Relaxed structures from a DFT study of one Hf atom on free-standing monolayer h-BN with a six-atom hole (one ring)

They can include metastable forms and reference structures, such as a clean host or a free molecule. Learned potentials proposed many of the starting structures, and made any amorphous part.

A slab (33 B, 1 Hf and 33 N atoms, net moment 2 μB), relaxed in r2SCAN+rVV10:
67
Lattice="14.9964 0 0 -7.4982 12.9873 0 0 0 14" pbc="T T F"
Hf 0.213 0.672 0.026
N 3.718 0.738 0.02
N 6.237 0.719 0.021
N 8.749 0.714 0.022
N 11.265 0.714 0.022
B 4.981 1.437 0.019
B 7.492 1.428 0.021
B 9.999 1.429 0.022
B 2.48 1.463 0.02
B 12.445 1.471 0.023
N 0.02 2.782 0.028
N 2.516 2.9 0.02
N 5.001 2.884 0.016
N 7.501 2.876 0.017
N 10.004 2.875 0.022
N 12.506 2.88 0.027
B -1.206 3.561 0.028
B 1.242 3.576 0.024
B 3.759 3.611 0.017
B 6.25 3.593 0.015
B 8.75 3.591 0.018
B 11.246 3.602 0.024
N -1.239 5.02 0.027
N 1.244 5.032 0.023
N 6.249 5.041 0.012
N 8.753 5.038 0.015
N 11.253 5.041 0.023
N 3.75 5.052 0.016
B 7.499 5.745 0.012
B -2.488 5.759 0.024
B 0.001 5.762 0.025
B 2.492 5.765 0.019
B 4.994 5.758 0.013
B 10.005 5.755 0.017
N -2.503 7.211 0.023
N -0.007 7.208 0.024
N 2.493 7.212 0.018
N 4.986 7.202 0.012
N 7.497 7.197 0.009
N 10.005 7.202 0.015
B -1.254 7.94 0.024
B 1.241 7.938 0.021
B 3.735 7.947 0.015
B 6.226 7.882 0.01
B 8.763 7.886 0.011
B -3.747 7.954 0.019
N -3.77 9.398 0.019
N -1.264 9.382 0.024
N 1.241 9.379 0.022
N 3.746 9.385 0.015
N 6.209 9.358 0.01
N 8.77 9.365 0.01
B 7.487 9.727 0.01
B -2.517 10.117 0.023
B -0.011 10.103 0.024
B 2.495 10.106 0.02
B -4.998 10.204 0.017
B 4.971 10.183 0.013
N -0.011 11.544 0.024
N 2.518 11.544 0.021
N -5.12 11.601 0.02
N -2.545 11.555 0.023
N 5.08 11.57 0.015
B 3.829 12.231 0.019
B -3.851 12.266 0.022
B -1.28 12.261 0.023
B 1.258 12.254 0.023

A slab (33 B, 1 Hf and 33 N atoms, net moment 2 μB), relaxed in r2SCAN+rVV10:
67
Lattice="14.9964 0 0 -7.4982 12.9873 0 0 0 14" pbc="T T F"
N 3.763 0.703 7.016
N 6.254 0.716 7.001
N 8.749 0.716 6.987
N 11.248 0.711 6.984
B 5.041 1.449 7.01
B 7.507 1.439 6.996
B 9.992 1.44 6.989
B 12.437 1.468 6.993
B 2.81 1.634 7.021
N 0.009 2.797 7.013
N 2.489 2.926 7.023
N 5.004 2.89 7.012
N 7.502 2.882 7
N 10.001 2.88 6.997
N 12.503 2.869 7.003
B -1.19 3.55 7.011
B 1.156 3.585 7.018
B 3.776 3.648 7.016
B 6.263 3.614 7.005
B 8.754 3.608 7
B 11.251 3.607 7.003
N -1.25 5.029 7.013
N 1.234 5.045 7.014
N 6.247 5.049 7.002
N 8.748 5.047 7.002
N 11.245 5.047 7.008
N 3.744 5.062 7.008
B -2.495 5.765 7.01
B -0.016 5.768 7.011
B 2.474 5.773 7.007
B 4.999 5.778 7
B 7.502 5.772 6.999
B 9.998 5.779 7.005
N -2.515 7.219 7.009
N -0.014 7.217 7.005
N 2.489 7.216 6.996
N 4.988 7.208 6.991
N 7.491 7.208 6.994
N 9.984 7.221 7.004
B -1.266 7.939 7.004
B 1.235 7.938 6.995
B 3.742 7.941 6.988
B 6.241 7.92 6.988
B 8.734 7.949 6.997
B -3.77 7.959 7.005
N -3.791 9.407 7.003
N -1.269 9.384 6.998
N 1.243 9.383 6.986
N 3.753 9.388 6.979
N 6.236 9.352 6.98
N 8.708 9.392 6.994
B -2.532 10.102 7.001
B -0.015 10.097 6.99
B 2.499 10.1 6.98
B 5.013 10.117 6.978
B 7.461 10.102 6.987
B -5.06 10.183 7
N -2.536 11.547 7.001
N -0.008 11.544 6.988
N 2.522 11.545 6.977
N -5.119 11.615 7.003
N 5.089 11.573 6.979
B -3.848 12.208 7.007
B -1.273 12.249 6.997
B 3.802 12.245 6.979
B 1.257 12.256 6.983
Hf 7.013 12.461 6.99

A slab (33 B and 33 N atoms), relaxed in r2SCAN+rVV10:
66
Lattice="14.9964 0 0 -7.4982 12.9873 0 0 0 14" pbc="T T F"
N 3.76 0.687 6.985
N 6.25 0.708 6.991
N 8.736 0.707 6.998
N 11.225 0.687 7.004
B 5.028 1.434 6.993
B 7.493 1.43 6.996
B 9.958 1.434 7.002
B 2.781 1.599 7.002
B 12.205 1.599 7.013
N -0.005 2.829 7.032
N 2.481 2.903 7.021
N 4.997 2.878 7.005
N 7.493 2.876 7
N 9.989 2.878 7.003
N 12.505 2.903 7.02
B -1.159 3.584 7.028
B 1.148 3.584 7.031
B 3.761 3.628 7.017
B 6.249 3.601 7.005
B 8.737 3.601 7
B 11.225 3.628 7.01
N -1.251 5.046 7.027
N 1.24 5.045 7.035
N 3.743 5.049 7.025
N 6.243 5.041 7.009
N 8.743 5.041 6.998
N 11.243 5.049 7.007
B -2.486 5.767 7.013
B -0.005 5.769 7.031
B 2.476 5.767 7.03
B 4.99 5.764 7.016
B 7.493 5.756 7
B 9.995 5.764 6.996
N -2.502 7.207 7.002
N -0.005 7.211 7.024
N 2.491 7.207 7.026
N 4.986 7.202 7.014
N 7.493 7.202 6.993
N 10 7.202 6.984
B -3.742 7.941 6.985
B -1.25 7.93 7.008
B 1.239 7.93 7.022
B 3.731 7.941 7.017
B 6.226 7.897 7
B 8.76 7.897 6.98
N -3.748 9.372 6.974
N -1.251 9.368 6.998
N 1.24 9.368 7.014
N 3.738 9.372 7.011
N 6.213 9.368 6.993
N 8.772 9.368 6.965
B 7.493 9.759 6.976
B -2.499 10.089 6.982
B -0.005 10.086 7.003
B 2.489 10.089 7.01
B -4.968 10.182 6.966
B 4.957 10.182 7.001
N -2.503 11.529 6.98
N -0.005 11.531 6.997
N 2.492 11.529 7.004
N -5.045 11.558 6.966
N 5.034 11.558 6.999
B -3.815 12.18 6.974
B -1.261 12.238 6.989
B 1.25 12.238 7
B 3.804 12.18 7.002
